Relaxed structures: Cmcm Sr2Ta2O7(010) on Pnma CaZrO3(001)

2 cells of Sr2Ta2O7(010) on 1 of CaZrO3(001), with [001] along [100]; the film is strained by +1.3% and +1.1% in the plane and −0.8% along its normal. The learned potential PET-MAD placed the film on the substrate, for up to three pairs of terminations. DFT then relaxed up to 6 Å on each side of the interface, with the rest of the substrate held and the rest of the film rigid, and the same atoms of each slab alone.

The interface (14 Ca, 98 O, 16 Sr, 16 Ta and 14 Zr atoms), relaxed in r2SCAN+rVV10:
158
Lattice="5.7655 0 0 0 7.9986 0 0 0 60.48" pbc="T T F"
O 2.029 0.068 7.817
O 2.03 3.935 7.819
O 5.543 6.001 8.008
Ca 3.173 6.002 8.326
Ca 3.115 2.001 8.54
O 5.495 2.001 8.606
Zr 0.277 4.067 8.645
Zr 0.278 7.933 8.645
O 4.092 4.366 9.748
O 4.093 7.634 9.748
O 1.03 7.654 10.45
O 1.03 4.343 10.451
O 2.599 2 10.772
Zr 2.924 0.001 11.379
Zr 2.924 3.998 11.38
Ca 5.446 5.999 11.362
Ca 0.325 2 11.537
O 3.122 5.999 11.992
O 4.588 0.486 12.534
O 4.587 3.514 12.535
O 1.732 0.454 13.099
O 1.732 3.545 13.099
O 0.239 5.999 13.598
Ca 3.185 2 14.12
Zr 0 0 14.195
Zr 0 3.999 14.195
Ca 2.581 5.999 14.27
O 5.527 2 14.793
O 4.034 4.454 15.292
O 4.034 7.544 15.292
O 1.151 4.454 15.885
O 1.151 7.544 15.885
O 2.644 2 16.384
Ca 5.464 5.999 16.906
Zr 2.883 0 16.981
Zr 2.883 3.999 16.981
Ca 0.302 2 17.056
O 3.122 5.999 17.579
O 4.615 0.454 18.078
O 4.615 3.545 18.078
O 1.732 0.454 18.671
O 1.732 3.545 18.671
O 0.239 5.999 19.17
Ca 3.185 2 19.692
Zr 0 0 19.767
Zr 0 3.999 19.767
Ca 2.581 5.999 19.842
O 5.527 2 20.365
O 4.034 4.454 20.864
O 4.034 7.544 20.864
O 1.181 4.472 21.445
O 1.181 7.526 21.444
O 2.652 2 22.001
Ca 5.468 5.999 22.468
Ca 0.344 1.999 22.575
Zr 2.862 4.018 22.58
Zr 2.862 7.98 22.58
O 3.192 5.999 23.194
O 4.767 0.342 23.464
O 4.767 3.657 23.464
O 1.762 0.301 24.277
O 1.763 3.699 24.278
O 0.254 5.999 25.106
Zr 5.563 0.056 25.223
Zr 5.563 3.943 25.223
Ca 2.654 5.999 25.505
O 0.215 2 25.718
Ca 2.624 2 25.691
O 3.856 4.059 26.221
O 3.855 7.941 26.221
O 2.199 6 27.936
O 2.238 2.002 28.004
O 5.163 6.002 28.376
O 5.139 2.002 28.454
Sr 3.687 4.015 28.605
Sr 3.687 7.988 28.605
Ta 0.942 2.002 29.336
Ta 0.946 6.001 29.302
O 1.096 4.007 29.647
O 1.099 7.996 29.647
O 2.654 2.003 30.891
O 2.666 6.001 30.868
O 5.6 2.001 31.141
O 5.583 6.001 31.114
Sr 1.129 0.001 32.245
Ta 4.009 2.003 32.214
Sr 1.128 4.006 32.245
Ta 4.01 6.003 32.205
O 3.997 0.001 32.397
O 3.999 4.002 32.397
O 2.578 1.999 33.699
O 5.458 2.006 33.701
O 2.578 5.998 33.699
O 5.458 6.005 33.701
O 1.134 0.003 34.975
O 1.134 4.002 34.975
Sr 4.019 0.002 35.145
Sr 4.019 4.002 35.145
Ta 1.137 2.001 35.185
Ta 1.137 6 35.185
O 2.614 2.019 36.39
O 5.427 1.983 36.392
O 2.614 6.019 36.39
O 5.427 5.982 36.392
O 4.02 0.003 37.735
O 4.02 4.003 37.735
Ta 4.019 2.004 38.019
Ta 4.019 6.003 38.019
O 2.655 1.988 39.285
O 5.384 2.017 39.284
O 2.655 5.988 39.285
O 5.384 6.016 39.284
Sr 1.138 0.003 39.42
Sr 1.138 4.003 39.42
Sr 4.02 2.002 41.458
Sr 4.02 6.001 41.458
O 2.502 0.017 41.598
O 2.502 4.016 41.598
O 5.54 3.986 41.595
O 5.54 7.985 41.595
Ta 1.137 0 42.863
Ta 1.137 4 42.863
O 1.137 2.002 43.145
O 1.137 6.001 43.145
O 5.497 0.017 44.491
O 2.544 3.984 44.491
O 5.497 4.016 44.491
O 2.544 7.983 44.491
Ta 4.02 0.002 45.697
Sr 1.137 2.001 45.736
Ta 4.02 4.002 45.697
Sr 1.137 6 45.736
O 4.02 2.002 45.907
O 4.02 6.002 45.907
O 5.458 0.006 47.185
O 2.578 3.998 47.182
O 5.458 4.005 47.185
O 2.578 7.997 47.182
O 1.134 2.002 48.459
O 1.134 6.002 48.459
Ta 1.14 0 48.663
Sr 4.028 2.001 48.654
Ta 1.14 3.999 48.663
Sr 4.028 6 48.654
O 2.597 0.003 49.884
O 5.442 0.001 49.881
O 2.597 4.003 49.884
O 5.442 4 49.881
O 4.023 2.001 51.245
O 4.023 6.001 51.245
Ta 4.026 -0.001 51.597
Ta 4.026 3.999 51.597
Sr 1.145 2.001 52.214
Sr 1.145 6.001 52.214
O 2.567 3.998 52.696
O 5.485 3.998 52.695
O 2.567 7.997 52.696
O 5.485 7.997 52.695

The strained slab of Cmcm Sr2Ta2O7(010) alone (56 O, 16 Sr and 16 Ta atoms), relaxed in r2SCAN+rVV10:
88
Lattice="5.7655 0 0 0 7.9986 0 0 0 38.4" pbc="T T F"
O 2.368 1.993 6.901
O 2.368 6.006 6.901
O 5.234 2.005 7.088
O 5.234 5.994 7.088
Sr 3.75 0 7.43
Sr 3.739 3.999 7.404
Ta 0.983 2 8.1
Ta 0.983 5.999 8.1
O 1.083 0 8.449
O 1.106 3.999 8.448
O 2.62 1.993 9.728
O 2.62 6.009 9.728
O 5.548 2.004 9.884
O 5.548 5.994 9.884
Sr 1.122 0 11.036
Ta 4.007 2 11.02
Sr 1.124 3.999 11.037
Ta 4.007 5.999 11.02
O 4.011 0.001 11.204
O 4.001 4 11.203
O 2.58 1.997 12.503
O 5.46 2.004 12.505
O 2.58 5.996 12.503
O 5.46 6.004 12.505
O 1.136 0.001 13.779
O 1.136 4.001 13.779
Sr 4.021 0.001 13.949
Sr 4.021 4 13.949
Ta 1.138 2 13.989
Ta 1.138 5.999 13.989
O 2.615 2.018 15.195
O 5.429 1.981 15.196
O 2.615 6.017 15.195
O 5.429 5.981 15.196
O 4.021 0.002 16.54
O 4.021 4.001 16.54
Ta 4.021 2.002 16.823
Ta 4.021 6.002 16.823
O 2.657 1.987 18.089
O 5.386 2.015 18.088
O 2.657 5.986 18.089
O 5.386 6.015 18.088
Sr 1.139 0.002 18.225
Sr 1.139 4.001 18.225
Sr 4.022 2.001 20.262
Sr 4.022 6 20.262
O 2.503 0.016 20.402
O 2.503 4.015 20.402
O 5.541 3.985 20.399
O 5.541 7.984 20.399
Ta 1.138 3.998 21.667
Ta 1.138 7.997 21.667
O 1.138 2 21.949
O 1.138 6 21.949
O 5.499 0.016 23.296
O 2.545 3.983 23.295
O 5.499 4.015 23.296
O 2.545 7.982 23.295
Ta 4.022 0.001 24.501
Sr 1.138 2 24.54
Ta 4.022 4 24.501
Sr 1.138 5.999 24.54
O 4.021 2.001 24.711
O 4.021 6 24.711
O 5.46 0.005 25.989
O 2.58 3.997 25.987
O 5.46 4.004 25.989
O 2.58 7.996 25.987
O 1.136 2.001 27.263
O 1.136 6 27.263
Sr 4.029 2 27.458
Ta 1.142 3.998 27.467
Sr 4.029 5.999 27.458
Ta 1.142 7.997 27.467
O 2.599 0.002 28.688
O 5.444 -0.001 28.685
O 2.599 4.001 28.688
O 5.444 3.999 28.685
O 4.025 2 30.05
O 4.025 5.999 30.05
Ta 4.027 3.997 30.401
Ta 4.027 7.997 30.401
Sr 1.147 2 31.018
Sr 1.147 5.999 31.018
O 2.569 3.997 31.5
O 5.486 3.997 31.499
O 2.569 7.996 31.5
O 5.486 7.996 31.499
